Relaxed structures: amorphous Bi40Ta12Te48 oxide

A learned potential made each cell by melting and quenching, and DFT then relaxed it at 0 K.

A cell of the glass, with its volume free (Bi14O65Ta4Te17), relaxed in r2SCAN+rVV10:
100
Lattice="11.6933 0 0 0 11.6933 0 0 0 11.6933" pbc="T T T"
O 2.513 5.724 0.149
Bi 7.931 0.652 0.207
O 7.526 3.159 0.259
Ta 10.235 9.066 0.265
O 9.119 10.511 0.704
O 8.94 7.617 0.976
O 7.038 5.738 1.139
Bi 2.607 3.895 1.34
Ta 6.206 3.874 1.417
Te 10.347 2.95 1.704
O 11.352 9.092 1.722
Bi 1.565 7.871 1.817
O 9.033 1.566 1.92
O 0.063 1.906 2.305
O 4.556 4.931 2.25
O 1.128 5.428 2.251
O 5.862 2.3 2.35
O 3.797 7.556 2.444
O 7.058 11.486 2.415
O 2.835 0.907 2.549
Te 7.421 9.6 2.537
Te 3.694 10.949 2.626
Te 8.674 5.573 2.981
O 2.169 9.899 2.962
O 7.377 4.194 3.109
O 10.013 3.788 3.354
Te 11.613 0.087 3.595
Te 4.611 6.34 3.581
O 7.429 6.962 3.572
O 8.906 9.645 3.634
Bi 7.507 1.559 3.741
O 2.126 3.635 3.684
O 0.846 7.359 3.883
O 6.142 9.373 3.928
Te 1.205 5.34 4.161
O 9.926 0.693 4.361
O 4.222 11.255 4.42
O 2.966 6.023 4.587
Bi 3.002 1.97 4.672
O 1.053 0.944 4.836
O 4.945 4.243 4.892
O 9.059 5.66 4.93
O 11.387 10.328 4.937
O 7.064 11.655 5.375
Bi 1.282 8.894 5.45
Te 7.955 7.203 5.556
Ta 5.473 10.089 5.648
Bi 9.252 10.592 5.629
O 4.225 8.736 5.761
O 8.144 2.552 6.151
O 6.421 6.409 6.187
O 5.407 2.145 6.346
Te 10.005 2.542 6.405
O 11.22 7.879 6.363
Te 5.814 4.005 6.483
O 2.178 2.571 6.748
O 6.897 9.389 6.713
O 1.651 5.304 6.951
O 9.934 0.773 7.094
Te 10.792 6.203 7.067
O 4.858 11.256 7.098
Bi 6.656 0.811 7.446
O 8.97 6.644 7.357
Bi 3.981 7.188 7.408
O 2.209 8.359 7.468
O 4.287 4.416 7.689
Bi 2.611 0.192 7.911
Te 2.399 3.967 7.983
O 0.576 10.487 8.035
O 10.049 3.444 8.061
O 9.251 9.981 8.093
Te 7.806 8.948 8.715
O 3.908 1.632 8.894
O 11.218 6.715 8.88
O 4.941 8.127 9.112
Bi 10.657 11.477 9.058
O 2.867 6.287 9.296
O 1.06 1.272 9.362
O 6.452 2.466 9.369
Bi 1.393 8.951 9.382
O 6.893 10.431 9.454
O 2.945 10.541 9.571
Bi 8.504 3.479 9.866
Ta 4.888 2.059 10.427
O 8.855 8.514 10.362
O 9.387 1.68 10.52
Te 11.603 5.699 10.529
Bi 4.919 9.769 10.523
O 11.297 9.984 10.655
Te 3.901 6.566 10.844
O 9.889 5.105 10.923
O 5.5 0.546 11.215
Te 1.254 1.356 11.246
O 3.218 8.272 11.293
O 3.053 1.801 11.411
Te 7.669 6.974 11.405
O 0.781 3.144 11.541
O 11.548 7.307 11.46
O 4.872 3.654 11.627
O 6.297 8.21 11.68

A cell of the glass, with its volume free (Bi14O65Ta4Te17), relaxed in r2SCAN+rVV10:
100
Lattice="11.8764 0 0 0 11.8764 0 0 0 11.8764" pbc="T T T"
O 5.054 0.164 0.173
O 6.551 7.398 0.177
Bi 6.02 10.102 0.199
O 9.1 9.588 0.436
O 10.709 3.066 0.467
O 11.482 8.354 0.557
Te 1.471 8.787 0.566
O 9.209 6.905 0.704
O 2.039 7.024 0.884
Bi 0.921 5.222 0.975
O 10.061 0.289 1.135
Te 2.766 0.201 1.199
O 6.581 2.473 1.228
Te 11.476 1.489 1.33
Te 7.376 6.105 1.363
O 4.349 9.205 1.413
Bi 4.162 3.714 1.616
Te 9.918 8.286 1.772
O 2.898 1.951 1.873
O 7.102 10.484 1.939
O 1.095 11.797 2.085
O 5.608 6.033 2.306
O 2.432 4.671 2.566
O 11.088 6.837 2.692
O 1.785 8.914 2.652
O 3.684 11.358 2.743
O 7.813 7.297 2.798
Ta 3.572 9.242 3.214
Te 6.812 11.11 3.659
O 4.729 3.236 3.825
O 3.948 7.58 4.021
O 5.647 9.671 4.108
O 7.146 4.777 4.18
O 8.464 10.44 4.234
Bi 6.193 6.887 4.26
O 11.795 1.46 4.5
Te 6.45 3.089 4.539
Bi 0.121 7.546 4.454
Bi 2.329 0.382 4.571
Te 0.189 3.324 4.571
Bi 3.025 5.122 4.669
O 0.975 5.656 4.752
O 2.861 10.111 4.841
O 2.009 3.17 5.172
Bi 10.02 11.765 5.177
O 11.16 10.053 5.578
O 10.294 7.055 5.713
O 4.038 0.429 5.97
O 11.303 3.606 6.245
O 6.665 11.657 6.188
O 5.818 3.474 6.27
Te 9.388 5.493 6.28
Bi 4.832 10.308 6.484
O 1.185 11.827 6.47
O 7.763 6.41 6.574
Te 0.953 10.019 6.85
O 2.756 5.506 6.985
O 9.183 11.359 7.134
O 5.053 6.939 7.296
O 8.123 1.948 7.41
Bi 3.726 2.1 7.42
O 7.257 9.054 7.604
Bi 9.435 9.352 7.829
Te 7.358 0.214 7.89
O 10.02 5.471 8.048
Te 3.222 6.993 7.974
O 2.846 10.097 7.972
O 5.781 1.637 8.149
Te 6.778 3.306 8.245
Bi 0.418 4.486 8.173
O 0.709 7.133 8.156
O 11.72 10.259 8.348
Bi 6.801 7.212 8.459
O 5.27 11.002 8.484
O 4.953 3.917 8.693
O 3.17 0.828 9.055
O 2.36 3.422 9.057
O 11.481 2.887 9.219
Te 3.586 10.934 9.541
O 3.333 6.052 9.648
O 8.87 10.208 9.676
Te 11.722 7.427 9.779
Te 0.263 0.193 9.94
O 5.143 8.067 9.938
O 7.16 2.628 10.104
Ta 3.666 4.076 10.182
O 9.953 0.964 10.312
Bi 9.804 3.085 10.391
O 1.794 11.004 10.414
O 0.097 5.678 10.45
O 1.405 8.224 10.501
O 11.24 10.757 10.952
O 4.559 2.617 11.107
O 5.25 5.24 11.144
Ta 9.322 11.149 11.266
O 7.563 0.161 11.4
Te 4.668 7.01 11.424
O 0.681 1.211 11.623
Ta 6.233 1.65 11.558
O 2.6 4.386 11.781

A cell of the glass, with its volume free (Bi14O65Ta4Te17), relaxed in r2SCAN+rVV10:
100
Lattice="11.5855 0 0 0 11.5855 0 0 0 11.5855" pbc="T T T"
Te 2.353 7.884 0.036
O 8.672 2.685 0.25
Ta 7.51 4.425 0.184
O 6.05 9.077 0.272
O 10.133 11.263 0.293
O 4.126 3.005 0.383
O 11.052 2.61 0.736
Te 1.395 2.738 0.909
O 5.851 5.347 0.868
O 8.611 9.158 0.972
O 3.628 11.553 1.316
Te 5.26 1.835 1.382
O 8.469 5.444 1.387
O 11.012 7.121 1.398
O 6.73 3.063 1.553
O 1.326 4.399 1.718
Te 4.211 5.578 1.734
Bi 7.072 7.822 1.724
O 7.4 0.009 1.859
Bi 10.48 9.161 1.858
Bi 9.279 1.572 2.205
Bi 10.569 5.047 2.269
O 1.622 1.721 2.492
O 4.909 7.133 2.612
O 2.905 9.124 2.567
Te 2.308 11.171 2.61
O 9.169 3.482 3.24
O 4.702 4.437 3.254
O 6.807 9.342 3.363
O 9.498 8.05 3.46
Te 6.448 11.214 3.626
O 2.673 6.628 3.796
O 7.719 1.24 4.008
Te 3.733 8.246 4.053
O 3.25 11.531 4.129
Bi 7.22 3.661 4.257
O 10.921 5.69 4.309
O 9.5 10.537 4.288
O 10.703 1.396 4.442
Bi 0.564 7.547 4.446
O 0.93 3.564 4.877
Bi 3.471 4.59 4.999
Te 8.875 8.93 5.091
Te 0.811 1.686 5.218
O 2.273 8.806 5.245
O 7.332 5.621 5.374
O 5.079 2.953 5.525
O 6.998 10.892 5.473
O 4.552 6.295 5.74
Bi 9.015 0.557 5.795
O 10.525 8.125 5.943
O 8.406 3.137 6.124
Te 6.257 6.971 6.141
Bi 11.25 4.732 6.204
O 1.138 6.365 6.216
O 0.484 10.598 6.59
O 2.756 2.203 6.804
O 11.572 2.153 6.907
O 9.13 10.083 6.853
Te 2.285 10.212 7.076
O 4.754 0.212 7.152
Ta 4.617 2.155 7.161
O 5.134 9.06 7.243
O 6.622 1.869 7.723
Te 6.13 10.564 7.7
Bi 10.846 9.168 7.832
Te 7.694 3.4 7.883
O 1.635 4.615 7.936
O 6.389 6.398 7.923
O 1.593 8.581 7.874
O 4.919 3.952 7.979
Ta 1.802 6.529 8.197
O 3.573 6.765 8.432
Bi 1.369 2.487 8.586
O 9.084 2.447 8.737
O 11.368 6.83 8.699
O 2.041 11.277 8.695
Te 8.169 6.887 9.143
O 7.436 8.618 9.082
O 3.943 2.106 9.293
O 5.37 10.452 9.503
O 11.035 1.282 9.8
Bi 5.176 8.044 9.759
Te 4.536 3.846 9.889
O 11.583 3.875 9.975
O 6.346 3.542 10.249
O 8.97 4.587 10.348
O 1.741 6.588 10.29
Ta 10.06 2.947 10.431
O 9.449 7.712 10.398
O 7.045 6.3 10.547
O 3.117 9.196 10.517
Te 11.377 11.121 10.497
Bi 3.526 11.446 10.515
Te 11.109 6.783 10.693
O 0.27 8.565 10.948
Bi 7.39 10.69 11.422
O 5.727 0.836 11.45
O 4.04 6.975 11.54
O 1.303 11.559 11.482

A cell of the glass, with its volume free (Bi14O63Ta4Te16), relaxed in r2SCAN+rVV10:
97
Lattice="11.5168 0 0 0 11.5168 0 0 0 11.5168" pbc="T T T"
O 8.493 1.797 0.003
O 6.438 7.128 0.332
O 8.675 4.588 0.432
O 2.729 5.501 0.487
O 1.755 2.735 0.584
Bi 3.743 3.606 0.744
O 3.183 10.641 0.755
O 0.396 10.972 0.753
O 5.287 0.58 0.894
O 1.474 8.435 0.889
O 8.781 8.957 0.858
Te 7.636 3.157 1.137
Bi 7.659 10.824 1.157
O 11.332 4.809 1.276
Te 0.084 2.901 1.478
Bi 8.227 6.711 1.662
Bi 3.386 7.185 1.83
Bi 10.994 9.541 2.121
O 5.835 9.59 2.188
O 6.861 4.953 2.396
Ta 4.255 11.145 2.421
O 8.682 2.676 2.584
O 3.98 5.012 2.714
O 9.507 11.015 2.785
O 3.144 0.867 3.193
O 0.719 2.973 3.24
O 5.296 7.143 3.204
O 10.188 6.815 3.314
O 3.575 9.549 3.424
O 7.807 8.199 3.525
O 0.982 10.238 3.472
O 5.664 0.169 3.618
O 5.573 2.968 3.609
O 1.992 7.414 3.554
Te 5.549 4.873 3.769
Te 6.031 8.718 3.92
Te 0.06 5.866 4.132
Bi 8.378 0.92 4.175
Bi 0.714 0.955 4.52
Te 2.11 9.089 4.625
Bi 4.666 1.574 5.029
O 10.106 1.719 5.239
Bi 9.555 8.613 5.155
O 10.642 4.79 5.387
O 0.121 7.277 5.463
O 8.079 10.424 5.511
O 6.001 7.062 5.704
O 2.868 11.01 5.674
O 2.038 2.021 5.875
O 11.384 10.74 5.929
O 6.811 1.201 6.039
O 3.779 8.5 6.055
O 8.686 6.982 6.181
Te 4.008 6.663 6.341
O 4.019 3.72 6.368
Te 2.075 3.761 6.577
Bi 9.754 3.329 6.684
Te 6.907 10.921 6.932
Ta 7.14 7.048 7.235
O 7.401 4.922 7.432
O 2.312 6.416 7.415
O 10.139 8.796 7.355
Te 3.147 10.815 7.527
O 0.179 3.142 7.608
O 7.145 8.889 7.591
O 4.224 0.852 7.66
Bi 0.196 7.081 7.667
O 1.154 9.039 7.816
Te 11.241 10.369 7.757
O 4.994 6.627 7.969
O 1.551 0.116 8.146
O 8.309 11.459 8.055
O 2.549 3.483 8.442
Bi 4.712 2.942 8.604
O 8.231 2.761 8.822
O 9.58 5.088 9.241
O 7.497 6.717 9.19
O 10.383 1.128 9.273
Te 7.713 4.724 9.293
Bi 0.796 2.115 9.472
Ta 8.584 1.075 9.687
O 6.422 0.957 9.869
Bi 3.012 6.085 9.893
O 0.617 5.969 10.015
O 4.441 4.463 10.254
O 11.081 9.134 10.321
O 3.899 1.845 10.385
Te 5.828 8.142 10.404
Te 9.274 8.8 10.473
Te 4.864 0.175 10.581
O 11.056 3.387 10.665
O 8.815 10.83 10.719
Ta 10.709 5.247 10.912
O 3.98 7.966 10.878
O 6.223 9.894 11.099
O 9.754 6.934 11.344
Te 1.658 9.926 11.317

A cell of the glass, with its volume free (Bi13O64Ta5Te16), relaxed in r2SCAN+rVV10:
98
Lattice="11.6853 0 0 0 11.6853 0 0 0 11.6853" pbc="T T T"
O 6.196 3.968 0.115
Bi 9.706 2.032 0.284
Ta 6.2 1.843 0.38
O 9.273 4.499 0.372
Te 10.802 5.594 0.558
Te 10.066 10.266 0.581
Te 1.81 1.508 0.676
O 6.104 0.092 1.047
Bi 6.752 9.229 1.164
O 3.179 0.079 1.263
O 6.156 7.15 1.387
O 4.744 2.445 1.746
O 4.451 9.579 1.696
O 9.261 11.55 1.723
O 4.325 5.082 1.789
O 0.536 0.732 1.879
Bi 4.049 7.218 1.95
O 9.062 8.727 1.974
O 7.549 2.419 2.088
O 1.591 6.287 2.072
O 2.146 3.544 2.322
O 10.202 6.129 2.356
O 11.589 8.68 2.826
Te 4.016 11.033 2.844
Ta 4.164 3.578 3.05
Bi 7.714 0.068 3.334
Te 1.322 4.946 3.306
Te 10.024 7.816 3.299
O 2.18 10.558 3.3
Te 7.726 3.529 3.608
O 9.891 2.861 3.663
Te 0.42 11.309 3.693
O 5.809 3.984 3.892
O 7.043 9.615 3.869
O 3.557 2.111 4.194
O 2.989 5.042 4.258
Te 1.591 8.272 4.409
O 4.392 9.622 4.395
O 0.865 1.03 4.784
O 7.488 2.077 4.75
O 0.304 6.869 4.768
O 9.138 11.624 4.878
Te 10.874 3.103 5.234
O 0.7 9.733 5.231
Ta 5.981 9.512 5.426
O 10.074 4.733 5.787
O 5.648 7.504 5.817
Te 2.731 2.11 5.897
O 6.617 11.383 5.892
O 2.454 7.781 6.047
O 3.277 0.358 6.196
Ta 8.274 0.821 6.402
O 9.918 1.994 6.449
O 4.213 3.054 6.679
Bi 3.61 5.872 6.71
O 7.441 8.913 6.786
Bi 11.062 6.495 6.941
O 4.737 10.007 7.039
Te 6.994 6.94 7.09
O 1.149 5.21 7.167
O 5.823 5.299 7.201
O 7.273 2.182 7.423
Te 4.89 0.132 7.646
Bi 2.55 9.322 7.841
O 8.771 11.453 7.819
O 3.815 7.408 8.237
O 1.216 2.692 8.328
Bi 5.714 3.393 8.286
Te 9.252 3.734 8.468
O 9.848 8.473 8.536
O 0.765 7.551 8.588
O 10.519 5.152 8.721
O 3.346 11.585 8.748
O 3.204 4.688 8.81
O 6.459 7.602 8.784
O 0.453 10.243 8.789
Te 1.328 4.441 8.933
Bi 7.802 9.807 8.919
O 5.956 11.103 9.127
O 7.768 4.535 9.361
Bi 0.201 0.85 9.488
Te 11.353 8.724 9.602
O 10.018 2.624 9.761
Ta 4.647 7.664 9.992
O 3.312 9.115 9.953
O 5.368 5.765 10.153
O 4.88 1.748 10.727
Bi 4.126 11.108 10.785
O 1.811 0.228 10.898
O 5.808 8.866 10.872
O 10.347 0.053 10.985
O 7.784 1.726 11.09
Bi 7.349 5.669 11.248
O 0.326 2.288 11.289
O 10.244 7.034 11.292
O 8.558 9.726 11.289
Bi 4.096 4.524 11.376
O 3.629 6.894 11.521

A cell of the glass, with its volume free (Bi14O65Ta4Te17), relaxed in r2SCAN+rVV10:
100
Lattice="11.6889 0 0 0 11.6889 0 0 0 11.6889" pbc="T T T"
O 6.926 8.058 0.057
O 10.312 3.502 0.162
O 6.076 4.569 0.257
O 6.068 10.89 0.346
Bi 8.281 2.783 0.849
Te 1.615 8.037 0.755
O 11.253 0.786 0.865
Te 7.583 6.096 0.94
Bi 0.715 2.996 1.004
O 3.889 7.688 1.284
O 3.637 0.053 1.409
O 6.072 1.817 1.514
O 1.611 9.731 1.54
O 9.396 9.704 1.517
O 1.849 4.986 1.595
Ta 9.739 0.054 1.78
Te 5.684 0.047 1.963
O 8.127 4.618 2.124
O 6.199 6.543 2.119
O 8.696 7.211 2.2
Te 7.764 9.174 2.407
O 9.146 1.773 2.491
O 7.762 11.234 2.525
Te 4.249 6.372 2.585
O 11.328 3.961 2.658
Te 2.467 11.144 2.831
O 11.464 6.63 2.865
O 1.512 2.194 3.123
Te 1.067 5.321 3.281
O 10.711 11.342 3.325
O 2.392 7.023 3.391
O 3.705 9.872 3.491
Te 3.421 2.624 3.72
Bi 9.597 5.677 3.858
Bi 10.84 9.063 3.937
O 3.656 0.79 4.087
O 4.848 7.305 4.106
Bi 11.204 1.985 4.195
O 8.409 9.152 4.189
O 1.207 9.779 4.597
O 5.258 2.865 4.682
Te 6.361 4.83 4.667
Bi 7.186 1.519 4.948
O 7.801 3.598 4.962
O 7.671 6.234 5.025
Bi 3.13 8.439 5.008
O 10.205 7.329 5.24
O 2.767 3.312 5.375
O 11.196 3.857 5.432
O 0.806 0.839 5.556
O 10.494 10.174 5.845
O 9.191 1.198 6.016
Bi 8.085 8.121 6.223
Ta 0.812 10.825 6.262
O 0.982 5.846 6.381
O 5.767 4.894 6.457
O 5.864 8.329 6.547
O 6.201 1.471 6.811
Te 0.732 3.993 6.904
O 0.804 8.586 6.876
O 7.858 10.444 6.901
O 2.493 10.603 6.995
Bi 4.332 3.167 7.054
Ta 9.465 11.377 7.071
Te 11.513 7.089 7.466
Bi 5.43 11.312 7.693
O 11.405 11.307 7.846
O 2.701 4.484 8.032
O 3.526 8.037 7.989
Te 7.749 4.511 8.12
O 11.066 4.658 8.125
Te 5.295 7.362 8.109
O 7.82 6.353 8.195
O 3.915 1.22 8.422
O 9.114 0.124 8.904
O 1.046 6.985 8.93
Bi 1.993 9.251 8.902
O 5.987 4.197 8.988
O 10.254 8.629 9.009
O 5.984 8.799 9.22
O 10.956 2.323 9.447
O 6.29 0.354 9.468
O 3.823 10.523 9.597
O 8.65 4.125 9.747
Bi 2.562 5.487 9.89
Bi 11.093 0.346 10.101
O 1.66 0.54 10.104
Ta 10.707 4.11 10.057
Te 3.508 0.588 10.192
O 4.868 6.743 10.344
O 10.458 6.111 10.429
Bi 7.703 10.839 10.389
O 3.778 3.58 10.626
O 0.851 4.299 10.57
Te 5.593 3.28 10.713
Te 10.027 7.911 10.699
O 2.598 8.332 10.889
Te 5.152 8.426 11.124
O 11.668 8.617 11.389
O 8.817 0.486 11.648
